Relaxed structures from a DFT study of a neutral Ga atom on Si's site in clean Si(001)-2×1, with its top two layers of Ge

They can include metastable forms and reference structures, such as a clean host or a free molecule. Learned potentials proposed many of the starting structures, and made any amorphous part.

A slab (GaGe32H32Si191, net moment 1 μB), relaxed in r2SCAN+rVV10 with the first 64 atoms held:
256
Lattice="15.3748 0 0 0 15.3748 0 0 0 32.5" pbc="T T F"
H 1.133 1.922 6
H 2.711 1.922 6
H 4.977 1.922 6
H 6.554 1.922 6
H 8.82 1.922 6
H 10.398 1.922 6
H 12.664 1.922 6
H 14.242 1.922 6
H 1.133 5.766 6
H 2.711 5.766 6
H 4.977 5.766 6
H 6.554 5.766 6
H 8.82 5.766 6
H 10.398 5.766 6
H 12.664 5.766 6
H 14.242 5.766 6
H 1.133 9.609 6
H 2.711 9.609 6
H 4.977 9.609 6
H 6.554 9.609 6
H 8.82 9.609 6
H 10.398 9.609 6
H 12.664 9.609 6
H 14.242 9.609 6
H 1.133 13.453 6
H 2.711 13.453 6
H 4.977 13.453 6
H 6.554 13.453 6
H 8.82 13.453 6
H 10.398 13.453 6
H 12.664 13.453 6
H 14.242 13.453 6
Si 0 1.922 6.968
Si 3.844 1.922 6.968
Si 7.687 1.922 6.968
Si 11.531 1.922 6.968
Si 0 5.766 6.968
Si 3.844 5.766 6.968
Si 7.687 5.766 6.968
Si 11.531 5.766 6.968
Si 0 9.609 6.968
Si 3.844 9.609 6.968
Si 7.687 9.609 6.968
Si 11.531 9.609 6.968
Si 0 13.453 6.968
Si 3.844 13.453 6.968
Si 7.687 13.453 6.968
Si 11.531 13.453 6.968
Si 0 0 8.327
Si 3.844 0 8.327
Si 7.687 0 8.327
Si 11.531 0 8.327
Si 0 3.844 8.327
Si 3.844 3.844 8.327
Si 7.687 3.844 8.327
Si 11.531 3.844 8.327
Si 0 7.687 8.327
Si 3.844 7.687 8.327
Si 7.687 7.687 8.327
Si 11.531 7.687 8.327
Si 0 11.531 8.327
Si 3.844 11.531 8.327
Si 7.687 11.531 8.327
Si 11.531 11.531 8.327
Si 1.922 0.001 9.682
Si 5.765 0 9.687
Si 9.609 0 9.682
Si 13.453 0 9.687
Si 1.922 3.845 9.681
Si 5.766 3.844 9.686
Si 9.609 3.844 9.682
Si 13.453 3.844 9.686
Si 1.922 7.686 9.682
Si 5.765 7.687 9.687
Si 9.609 7.687 9.682
Si 13.453 7.687 9.687
Si 1.922 11.531 9.683
Si 5.766 11.531 9.687
Si 9.609 11.531 9.682
Si 13.453 11.531 9.687
Si 1.921 1.924 11.036
Si 5.766 1.922 11.046
Si 9.609 1.923 11.038
Si 13.452 1.923 11.046
Si 1.922 5.765 11.04
Si 5.766 5.765 11.048
Si 9.609 5.765 11.039
Si 13.452 5.765 11.048
Si 1.922 9.608 11.037
Si 5.766 9.608 11.047
Si 9.609 9.609 11.038
Si 13.452 9.608 11.047
Si 1.922 13.454 11.039
Si 5.766 13.453 11.047
Si 9.609 13.453 11.038
Si 13.453 13.453 11.047
Si 0.005 1.923 12.399
Si 3.838 1.925 12.398
Si 7.693 1.923 12.401
Si 11.525 1.924 12.401
Si 0.004 5.764 12.403
Si 3.839 5.764 12.403
Si 7.693 5.765 12.402
Si 11.525 5.765 12.403
Si 0.006 9.606 12.4
Si 3.838 9.608 12.4
Si 7.693 9.608 12.402
Si 11.525 9.608 12.402
Si 0.005 13.452 12.402
Si 3.839 13.455 12.402
Si 7.693 13.454 12.402
Si 11.525 13.453 12.402
Si 0.011 0.003 13.758
Si 3.841 0.006 13.758
Si 7.699 0.002 13.76
Si 11.525 0.002 13.759
Si 0.004 3.842 13.762
Si 3.835 3.842 13.763
Si 7.694 3.844 13.762
Si 11.52 3.844 13.763
Si 0.009 7.686 13.762
Si 3.839 7.686 13.761
Si 7.699 7.686 13.762
Si 11.524 7.686 13.762
Si 0.006 11.527 13.757
Si 3.83 11.53 13.758
Si 7.693 11.53 13.759
Si 11.519 11.53 13.76
Si 1.927 0 15.131
Si 5.77 0.012 15.102
Si 9.613 0.005 15.137
Si 13.456 0.004 15.099
Si 1.919 3.84 15.136
Si 5.765 3.845 15.106
Si 9.606 3.845 15.141
Si 13.449 3.843 15.106
Si 1.925 7.684 15.135
Si 5.769 7.687 15.104
Si 9.612 7.686 15.14
Si 13.454 7.684 15.105
Si 1.917 11.525 15.136
Si 5.76 11.534 15.097
Si 9.605 11.529 15.136
Si 13.451 11.525 15.098
Si 5.763 9.614 16.449
Si 5.759 13.461 16.442
Si 13.46 13.451 16.44
Si 1.925 1.917 16.501
Si 5.78 1.929 16.468
Si 9.611 1.925 16.51
Si 13.449 1.922 16.459
Si 1.921 5.762 16.501
Si 5.768 5.766 16.459
Si 9.609 5.765 16.509
Si 13.449 5.763 16.46
Si 1.917 9.602 16.505
Si 9.607 9.608 16.506
Si 13.446 9.606 16.457
Si 1.923 13.452 16.494
Si 9.609 13.455 16.496
Si 3.874 1.924 17.836
Si 11.554 1.928 17.85
Si 15.351 1.906 17.834
Si 3.867 5.763 17.836
Si 7.663 5.771 17.846
Si 11.554 5.761 17.848
Si 15.35 5.756 17.837
Si 3.869 9.612 17.835
Si 7.656 9.613 17.835
Si 11.551 9.601 17.846
Si 15.342 9.591 17.839
Si 11.566 13.448 17.817
Si 15.354 13.449 17.828
Si 3.866 13.456 17.83
Si 7.653 13.471 17.819
Si 7.677 1.938 17.864
Si 3.872 0.001 19.191
Si 7.645 0 19.205
Si 3.899 3.844 19.199
Si 11.575 3.849 19.223
Si 15.356 3.827 19.186
Si 7.696 3.869 19.231
Si 3.863 7.688 19.19
Si 7.634 7.695 19.2
Si 11.53 7.679 19.211
Si 15.308 7.668 19.207
Si 3.888 11.536 19.192
Si 11.583 11.538 19.186
Si 15.352 11.523 19.179
Si 7.65 11.553 19.169
Si 11.566 15.359 19.181
Si 15.327 15.361 19.2
Si 9.608 11.587 20.441
Si 1.915 -0.001 20.477
Si 1.937 3.832 20.473
Si 9.645 3.875 20.547
Si 1.903 7.687 20.473
Si 9.569 7.7 20.497
Si 1.929 11.526 20.472
Si 9.617 15.36 20.471
Si 5.747 0.005 20.632
Si 5.791 3.842 20.632
Si 13.486 3.817 20.628
Si 5.741 7.686 20.629
Si 13.413 7.655 20.645
Si 5.782 11.546 20.618
Si 13.479 11.518 20.615
Si 13.433 15.351 20.63
Si 9.617 9.664 21.719
Si 1.926 1.917 21.82
Si 9.617 1.905 21.77
Si 1.917 5.76 21.791
Si 1.914 9.607 21.813
Si 1.922 13.448 21.802
Si 9.616 13.46 21.833
Si 5.772 1.926 22.013
Si 13.453 1.893 22.01
Si 13.482 5.718 22.029
Si 5.711 5.763 22.014
Ga 9.634 5.844 21.996
Si 5.734 9.619 21.988
Si 13.458 9.596 21.989
Si 13.457 13.425 22.01
Si 5.762 13.459 22.013
Ge 7.779 1.824 23.3
Ge 11.456 1.959 23.321
Ge 3.749 5.629 23.348
Ge 0.082 5.876 23.343
Ge 7.751 9.605 23.253
Ge 11.441 9.678 23.251
Ge 3.782 13.323 23.348
Ge 0.061 13.567 23.346
Ge 0.052 1.765 23.36
Ge 3.798 2.062 23.362
Ge 0.042 9.456 23.356
Ge 3.779 9.752 23.36
Ge 11.496 13.221 23.379
Ge 7.733 13.636 23.371
Ge 11.642 5.42 23.522
Ge 7.566 5.816 23.491
Ge 10.794 7.523 24.133
Ge 2.87 0.006 24.192
Ge 0.981 3.817 24.196
Ge 8.642 3.864 24.248
Ge 2.855 7.694 24.189
Ge 0.971 11.51 24.191
Ge 8.691 11.597 24.208
Ge 10.55 15.278 24.183
Ge 8.39 7.728 24.674
Ge 8.191 0.059 25.038
Ge 3.342 3.846 25.049
Ge 0.493 7.667 25.039
Ge 11.055 11.399 25.044
Ge 3.334 11.54 25.045
Ge 0.507 15.351 25.042
Ge 11.018 3.652 25.128

A slab (GaGe32H32Si191, net moment 1 μB), relaxed in r2SCAN+rVV10 with the first 64 atoms held:
256
Lattice="15.3748 0 0 0 15.3748 0 0 0 32.5" pbc="T T F"
H 1.133 1.922 6
H 2.711 1.922 6
H 4.977 1.922 6
H 6.554 1.922 6
H 8.82 1.922 6
H 10.398 1.922 6
H 12.664 1.922 6
H 14.242 1.922 6
H 1.133 5.766 6
H 2.711 5.766 6
H 4.977 5.766 6
H 6.554 5.766 6
H 8.82 5.766 6
H 10.398 5.766 6
H 12.664 5.766 6
H 14.242 5.766 6
H 1.133 9.609 6
H 2.711 9.609 6
H 4.977 9.609 6
H 6.554 9.609 6
H 8.82 9.609 6
H 10.398 9.609 6
H 12.664 9.609 6
H 14.242 9.609 6
H 1.133 13.453 6
H 2.711 13.453 6
H 4.977 13.453 6
H 6.554 13.453 6
H 8.82 13.453 6
H 10.398 13.453 6
H 12.664 13.453 6
H 14.242 13.453 6
Si 0 1.922 6.968
Si 3.844 1.922 6.968
Si 7.687 1.922 6.968
Si 11.531 1.922 6.968
Si 0 5.766 6.968
Si 3.844 5.766 6.968
Si 7.687 5.766 6.968
Si 11.531 5.766 6.968
Si 0 9.609 6.968
Si 3.844 9.609 6.968
Si 7.687 9.609 6.968
Si 11.531 9.609 6.968
Si 0 13.453 6.968
Si 3.844 13.453 6.968
Si 7.687 13.453 6.968
Si 11.531 13.453 6.968
Si 0 0 8.327
Si 3.844 0 8.327
Si 7.687 0 8.327
Si 11.531 0 8.327
Si 0 3.844 8.327
Si 3.844 3.844 8.327
Si 7.687 3.844 8.327
Si 11.531 3.844 8.327
Si 0 7.687 8.327
Si 3.844 7.687 8.327
Si 7.687 7.687 8.327
Si 11.531 7.687 8.327
Si 0 11.531 8.327
Si 3.844 11.531 8.327
Si 7.687 11.531 8.327
Si 11.531 11.531 8.327
Si 1.922 0 9.682
Si 5.766 0 9.686
Si 9.609 0 9.682
Si 13.453 0 9.684
Si 1.922 3.844 9.682
Si 5.765 3.844 9.687
Si 9.609 3.844 9.682
Si 13.453 3.843 9.687
Si 1.922 7.687 9.682
Si 5.766 7.687 9.687
Si 9.609 7.688 9.682
Si 13.453 7.687 9.686
Si 1.922 11.531 9.682
Si 5.765 11.531 9.687
Si 9.609 11.531 9.682
Si 13.453 11.531 9.687
Si 1.923 1.921 11.039
Si 5.766 1.921 11.047
Si 9.609 1.922 11.039
Si 13.453 1.919 11.044
Si 1.922 5.765 11.039
Si 5.766 5.766 11.048
Si 9.609 5.766 11.039
Si 13.453 5.766 11.047
Si 1.922 9.609 11.039
Si 5.766 9.609 11.047
Si 9.609 9.61 11.039
Si 13.453 9.609 11.047
Si 1.923 13.453 11.039
Si 5.766 13.453 11.047
Si 9.608 13.453 11.039
Si 13.453 13.455 11.044
Si 0.004 1.919 12.399
Si 3.84 1.922 12.402
Si 7.691 1.922 12.402
Si 11.527 1.92 12.399
Si 0.005 5.765 12.401
Si 3.839 5.767 12.402
Si 7.692 5.766 12.403
Si 11.526 5.766 12.401
Si 0.005 9.609 12.401
Si 3.839 9.608 12.402
Si 7.692 9.609 12.402
Si 11.526 9.609 12.401
Si 0.004 13.455 12.399
Si 3.84 13.453 12.403
Si 7.691 13.452 12.403
Si 11.527 13.456 12.399
Si 0.007 -0.001 13.762
Si 3.834 0 13.763
Si 7.692 0 13.762
Si 11.519 0 13.763
Si 0.008 3.84 13.757
Si 3.839 3.844 13.761
Si 7.696 3.844 13.762
Si 11.528 3.841 13.755
Si 0.006 7.687 13.76
Si 3.834 7.688 13.763
Si 7.692 7.687 13.762
Si 11.52 7.688 13.761
Si 0.008 11.534 13.757
Si 3.839 11.531 13.761
Si 7.696 11.53 13.762
Si 11.528 11.535 13.755
Si 1.92 0 15.14
Si 5.763 0 15.107
Si 9.603 0 15.14
Si 13.45 0 15.104
Si 1.922 3.841 15.13
Si 5.767 3.849 15.107
Si 9.617 3.84 15.129
Si 13.455 3.845 15.102
Si 1.918 7.687 15.137
Si 5.764 7.687 15.107
Si 9.606 7.687 15.137
Si 13.451 7.687 15.103
Si 1.922 11.534 15.13
Si 5.767 11.525 15.107
Si 9.617 11.534 15.129
Si 13.456 11.53 15.102
Si 1.924 1.924 16.503
Si 5.765 1.925 16.457
Si 9.605 1.924 16.503
Si 13.452 1.923 16.454
Si 1.921 5.758 16.495
Si 5.766 5.769 16.465
Si 9.612 5.757 16.494
Si 13.454 5.766 16.456
Si 1.921 9.617 16.495
Si 5.765 9.606 16.465
Si 9.612 9.617 16.493
Si 13.454 9.609 16.456
Si 5.765 13.45 16.457
Si 1.925 13.451 16.504
Si 9.605 13.45 16.503
Si 13.452 13.452 16.454
Si 3.87 1.925 17.844
Si 7.659 1.931 17.844
Si 11.553 1.92 17.836
Si 15.35 1.929 17.835
Si 3.856 5.78 17.835
Si 7.676 5.771 17.833
Si 11.555 5.77 17.836
Si 15.353 5.767 17.836
Si 3.856 9.595 17.836
Si 7.677 9.603 17.832
Si 11.555 9.602 17.836
Si 15.353 9.61 17.836
Si 7.659 13.443 17.844
Si 15.351 13.448 17.836
Si 3.871 13.45 17.844
Si 11.553 13.451 17.836
Si 3.895 0.001 19.206
Si 7.656 -0.001 19.19
Si 15.349 0.002 19.183
Si 11.553 3.845 19.19
Si 15.325 3.848 19.201
Si 3.873 3.856 19.195
Si 7.631 3.855 19.209
Si 3.884 7.688 19.202
Si 7.683 7.687 19.182
Si 11.59 7.686 19.208
Si 15.35 7.689 19.198
Si 3.873 11.52 19.195
Si 7.631 11.519 19.208
Si 11.553 11.526 19.19
Si 15.326 11.529 19.201
Si 11.577 15.373 19.196
Si 1.927 0.004 20.475
Si 9.596 3.845 20.48
Si 1.914 3.852 20.477
Si 1.933 7.691 20.471
Si 9.625 7.685 20.465
Si 1.914 11.529 20.477
Si 9.597 11.523 20.479
Si 9.613 15.372 20.473
Si 5.787 0 20.641
Si 13.473 0 20.621
Si 13.43 3.846 20.628
Ga 5.8 7.687 20.644
Si 13.479 7.688 20.628
Si 13.43 11.528 20.628
Si 5.741 3.852 20.651
Si 5.741 11.523 20.651
Si 1.919 1.927 21.804
Si 9.608 1.918 21.805
Si 1.931 5.77 21.816
Si 9.604 5.768 21.813
Si 1.933 9.611 21.817
Si 9.604 9.601 21.815
Si 1.919 13.455 21.803
Si 9.608 13.45 21.804
Si 5.763 1.922 22.027
Si 13.45 1.92 22.002
Si 13.456 5.767 22.011
Si 13.456 9.607 22.012
Si 5.763 13.453 22.027
Si 13.45 13.455 22.001
Si 5.771 5.745 22.069
Si 5.771 9.629 22.069
Ge 11.475 1.787 23.344
Ge 0.051 2.052 23.345
Ge 0.05 13.319 23.345
Ge 11.475 13.588 23.343
Ge 3.775 1.793 23.355
Ge 7.749 2.067 23.358
Ge 0.057 5.629 23.354
Ge 7.753 5.611 23.379
Ge 3.789 5.88 23.378
Ge 11.477 5.903 23.35
Ge 3.792 9.493 23.382
Ge 11.478 9.472 23.352
Ge 0.059 9.742 23.353
Ge 7.752 9.765 23.382
Ge 7.75 13.309 23.355
Ge 3.773 13.581 23.352
Ge 8.692 0.001 24.194
Ge 2.81 3.836 24.23
Ge 10.568 3.845 24.211
Ge 0.979 7.684 24.211
Ge 8.687 7.688 24.213
Ge 2.812 11.537 24.23
Ge 10.567 11.532 24.21
Ge 0.979 15.372 24.199
Ge 11.047 0 25.048
Ge 0.45 3.833 25.059
Ge 8.228 3.83 25.088
Ge 3.331 7.686 25.069
Ge 11.046 7.687 25.055
Ge 0.452 11.538 25.058
Ge 8.228 11.549 25.088
Ge 3.333 15.373 25.059

A slab (GaGe32H32Si191, net moment 1 μB), relaxed in r2SCAN+rVV10 with the first 64 atoms held:
256
Lattice="15.3748 0 0 0 15.3748 0 0 0 32.5" pbc="T T F"
H 1.133 1.922 6
H 2.711 1.922 6
H 4.977 1.922 6
H 6.554 1.922 6
H 8.82 1.922 6
H 10.398 1.922 6
H 12.664 1.922 6
H 14.242 1.922 6
H 1.133 5.766 6
H 2.711 5.766 6
H 4.977 5.766 6
H 6.554 5.766 6
H 8.82 5.766 6
H 10.398 5.766 6
H 12.664 5.766 6
H 14.242 5.766 6
H 1.133 9.609 6
H 2.711 9.609 6
H 4.977 9.609 6
H 6.554 9.609 6
H 8.82 9.609 6
H 10.398 9.609 6
H 12.664 9.609 6
H 14.242 9.609 6
H 1.133 13.453 6
H 2.711 13.453 6
H 4.977 13.453 6
H 6.554 13.453 6
H 8.82 13.453 6
H 10.398 13.453 6
H 12.664 13.453 6
H 14.242 13.453 6
Si 0 1.922 6.968
Si 3.844 1.922 6.968
Si 7.687 1.922 6.968
Si 11.531 1.922 6.968
Si 0 5.766 6.968
Si 3.844 5.766 6.968
Si 7.687 5.766 6.968
Si 11.531 5.766 6.968
Si 0 9.609 6.968
Si 3.844 9.609 6.968
Si 7.687 9.609 6.968
Si 11.531 9.609 6.968
Si 0 13.453 6.968
Si 3.844 13.453 6.968
Si 7.687 13.453 6.968
Si 11.531 13.453 6.968
Si 0 0 8.327
Si 3.844 0 8.327
Si 7.687 0 8.327
Si 11.531 0 8.327
Si 0 3.844 8.327
Si 3.844 3.844 8.327
Si 7.687 3.844 8.327
Si 11.531 3.844 8.327
Si 0 7.687 8.327
Si 3.844 7.687 8.327
Si 7.687 7.687 8.327
Si 11.531 7.687 8.327
Si 0 11.531 8.327
Si 3.844 11.531 8.327
Si 7.687 11.531 8.327
Si 11.531 11.531 8.327
Si 1.922 0 9.682
Si 5.765 0 9.686
Si 9.609 0 9.682
Si 13.453 0 9.684
Si 1.922 3.844 9.682
Si 5.766 3.844 9.687
Si 9.609 3.844 9.682
Si 13.453 3.843 9.687
Si 1.922 7.687 9.682
Si 5.765 7.687 9.687
Si 9.609 7.687 9.682
Si 13.453 7.687 9.686
Si 1.922 11.531 9.682
Si 5.766 11.531 9.687
Si 9.609 11.531 9.682
Si 13.453 11.531 9.687
Si 1.923 1.922 11.039
Si 5.766 1.921 11.047
Si 9.609 1.922 11.039
Si 13.453 1.919 11.044
Si 1.922 5.765 11.039
Si 5.766 5.766 11.047
Si 9.609 5.766 11.039
Si 13.453 5.765 11.047
Si 1.922 9.609 11.039
Si 5.766 9.609 11.048
Si 9.609 9.609 11.039
Si 13.453 9.609 11.047
Si 1.923 13.453 11.039
Si 5.766 13.453 11.047
Si 9.609 13.453 11.039
Si 13.453 13.455 11.044
Si 0.004 1.919 12.399
Si 3.84 1.923 12.403
Si 7.692 1.922 12.403
Si 11.527 1.92 12.399
Si 0.005 5.765 12.401
Si 3.839 5.766 12.402
Si 7.692 5.766 12.402
Si 11.526 5.766 12.401
Si 0.005 9.609 12.401
Si 3.839 9.609 12.402
Si 7.692 9.608 12.402
Si 11.526 9.61 12.401
Si 0.004 13.455 12.399
Si 3.84 13.452 12.403
Si 7.691 13.453 12.402
Si 11.527 13.456 12.399
Si 0.012 0 13.763
Si 3.839 0 13.762
Si 7.697 0 13.763
Si 11.525 0 13.762
Si 0.003 3.84 13.755
Si 3.835 3.844 13.762
Si 7.692 3.844 13.761
Si 11.523 3.841 13.757
Si 0.011 7.687 13.761
Si 3.839 7.688 13.762
Si 7.697 7.687 13.763
Si 11.525 7.688 13.76
Si 0.003 11.534 13.755
Si 3.835 11.531 13.762
Si 7.692 11.53 13.761
Si 11.523 11.535 13.757
Si 1.928 0 15.14
Si 5.768 0 15.107
Si 9.611 0 15.14
Si 13.456 0 15.104
Si 1.914 3.84 15.129
Si 5.764 3.849 15.107
Si 9.609 3.841 15.13
Si 13.45 3.845 15.102
Si 1.925 7.687 15.137
Si 5.767 7.687 15.107
Si 9.613 7.687 15.137
Si 13.455 7.687 15.103
Si 1.914 11.535 15.129
Si 5.764 11.525 15.107
Si 9.609 11.534 15.13
Si 13.45 11.53 15.102
Si 1.926 1.924 16.504
Si 5.766 1.925 16.457
Si 9.607 1.924 16.504
Si 13.454 1.923 16.454
Si 1.918 5.757 16.493
Si 5.765 5.769 16.465
Si 9.611 5.758 16.495
Si 13.452 5.766 16.456
Si 1.919 9.617 16.494
Si 5.766 9.606 16.465
Si 9.611 9.616 16.495
Si 13.452 9.609 16.456
Si 5.766 13.45 16.457
Si 1.926 13.451 16.503
Si 9.607 13.451 16.503
Si 13.454 13.451 16.454
Si 3.873 1.932 17.844
Si 7.66 1.925 17.844
Si 11.555 1.926 17.836
Si 15.353 1.923 17.836
Si 3.854 5.772 17.832
Si 7.675 5.78 17.835
Si 11.553 5.765 17.836
Si 15.351 5.772 17.836
Si 3.855 9.603 17.832
Si 7.675 9.595 17.835
Si 11.553 9.607 17.837
Si 15.351 9.605 17.836
Si 3.872 13.444 17.844
Si 7.661 13.449 17.844
Si 11.556 13.446 17.835
Si 15.352 13.454 17.836
Si 3.875 0.001 19.19
Si 7.637 -0.001 19.206
Si 15.329 0.001 19.196
Si 11.58 3.846 19.201
Si 15.353 3.849 19.19
Si 3.9 3.856 19.208
Si 7.658 3.855 19.194
Si 3.848 7.688 19.182
Si 7.647 7.687 19.202
Si 11.556 7.686 19.198
Si 15.316 7.689 19.208
Si 3.9 11.52 19.209
Si 7.658 11.519 19.195
Si 11.58 11.526 19.201
Si 15.353 11.53 19.19
Si 11.557 15.373 19.183
Si 1.918 0.003 20.473
Si 9.617 3.847 20.477
Si 1.934 3.852 20.479
Si 1.906 7.69 20.465
Si 9.598 7.685 20.471
Si 1.935 11.53 20.48
Si 9.617 11.524 20.477
Si 9.604 15.372 20.475
Si 5.744 0 20.641
Si 13.432 -0.001 20.621
Si 13.476 3.846 20.628
Ga 5.731 7.688 20.644
Si 13.426 7.687 20.628
Si 13.476 11.529 20.628
Si 5.79 3.852 20.65
Si 5.791 11.523 20.651
Si 1.923 1.925 21.804
Si 9.612 1.921 21.802
Si 1.927 5.774 21.814
Si 9.598 5.764 21.817
Si 1.927 9.607 21.814
Si 9.599 9.605 21.815
Si 9.613 13.448 21.805
Si 1.923 13.457 21.805
Si 5.768 1.922 22.026
Si 13.455 1.919 22.001
Si 13.449 5.767 22.012
Si 13.45 9.607 22.012
Si 5.769 13.453 22.027
Si 13.456 13.455 22.002
Si 5.76 5.746 22.068
Si 5.76 9.63 22.069
Ge 0.056 1.785 23.343
Ge 11.479 2.053 23.344
Ge 11.482 13.32 23.346
Ge 0.057 13.587 23.343
Ge 7.758 1.795 23.352
Ge 3.781 2.066 23.355
Ge 3.779 5.61 23.381
Ge 11.472 5.63 23.354
Ge 0.054 5.901 23.351
Ge 7.739 5.882 23.382
Ge 0.053 9.471 23.351
Ge 7.742 9.496 23.378
Ge 11.472 9.743 23.353
Ge 3.778 9.765 23.379
Ge 3.783 13.309 23.358
Ge 7.757 13.583 23.356
Ge 2.84 0 24.193
Ge 10.553 0 24.2
Ge 0.964 3.842 24.21
Ge 8.719 3.839 24.231
Ge 2.845 7.687 24.213
Ge 10.551 7.688 24.21
Ge 0.964 11.529 24.211
Ge 8.72 11.539 24.232
Ge 0.485 -0.001 25.048
Ge 8.198 0.003 25.059
Ge 3.304 3.827 25.088
Ge 11.079 3.834 25.058
Ge 0.486 7.686 25.054
Ge 8.2 7.69 25.069
Ge 3.304 11.546 25.089
Ge 11.081 11.538 25.059
